Relaxed structures: Na2LiSbO4

One point defect at a time was put into strained Na2LiSbO4: Na-on-Li antisite; O vacancy (next to 1 Sb); Li-on-Na antisite. The perfect cell has 32 atoms. Its lattice was held, and the atoms relaxed.

A neutral Na-on-Li antisite in Na2LiSbO4 (P-6m2), under -1% of biaxial strain in the (0001) plane (on the ordered crystal's own axes), 32-atom cell, relaxed in PBEsol (VASP):
{"group": "P-6m2", "cell": {"a": 7.132, "c": 9.31}, "sites": [["Li", "3k", 0.3277, 0.1638, 0.5], ["Na", "1d", "1/3", "2/3", 0.5], ["Na", "2g", 0, 0, 0.3227], ["Na", "6n", 0.505, 0.01, 0.3153], ["O", "1a", 0, 0, 0], ["O", "1f", "2/3", "1/3", 0.5], ["O", "2h", "1/3", "2/3", 0.2019], ["O", "3j", 0.0008, 0.5004, 0], ["O", "3k", 0.1531, 0.3061, 0.5], ["O", "6n", 0.3327, 0.1664, 0.2006], ["Sb", "1c", "1/3", "2/3", 0], ["Sb", "3j", 0.3328, 0.1664, 0]]}

A neutral O vacancy (next to 1 Sb) in Na2LiSbO4 (P-6m2), under -1% of biaxial strain in the (0001) plane (on the ordered crystal's own axes), 32-atom cell, relaxed in PBEsol (VASP):
{"group": "P3m1", "cell": {"a": 7.132, "c": 9.31}, "sites": [["Li", "1c", "2/3", "1/3", 0.5062], ["Li", "3d", 0.1716, 0.3432, 0.5032], ["Na", "1b", "1/3", "2/3", 0.3178], ["Na", "1b", "1/3", "2/3", 0.6845], ["Na", "3d", 0.3122, 0.1561, 0.3311], ["Na", "3d", 0.3332, 0.1666, 0.6806], ["O", "1a", 0, 0, 0.4974], ["O", "1b", "1/3", "2/3", 0.995], ["O", "1c", "2/3", "1/3", 0.7996], ["O", "3d", 0.1679, 0.3359, 0.7961], ["O", "3d", 0.1693, 0.3386, 0.1985], ["O", "3d", 0.3185, 0.1592, 0.9999], ["O", "3d", 0.5018, 0.0035, 0.493], ["Sb", "1c", "2/3", "1/3", 0], ["Sb", "3d", 0.1666, 0.3332, 0.9971]]}

A neutral Li-on-Na antisite in Na2LiSbO4 (P-6m2), under -1% of biaxial strain in the (0001) plane (on the ordered crystal's own axes), 32-atom cell, relaxed in PBEsol (VASP):
{"group": "P3m1", "cell": {"a": 7.132, "c": 9.31}, "sites": [["Li", "1a", 0, 0, 0.2731], ["Li", "1b", "1/3", "2/3", 0.4887], ["Li", "3d", 0.3055, 0.1527, 0.4872], ["Na", "1a", 0, 0, 0.6911], ["Na", "3d", 0.5004, 0.0009, 0.674], ["Na", "3d", 0.5043, 0.0087, 0.3211], ["O", "1a", 0, 0, 0.9835], ["O", "1b", "1/3", "2/3", 0.215], ["O", "1b", "1/3", "2/3", 0.8136], ["O", "1c", "2/3", "1/3", 0.4864], ["O", "3d", 0.1679, 0.3359, 0.5012], ["O", "3d", 0.303, 0.1515, 0.2045], ["O", "3d", 0.3464, 0.1732, 0.8023], ["O", "3d", 0.5021, 0.0041, 0.0183], ["Sb", "1b", "1/3", "2/3", 0.0143], ["Sb", "3d", 0.332, 0.166, 0.0028]]}
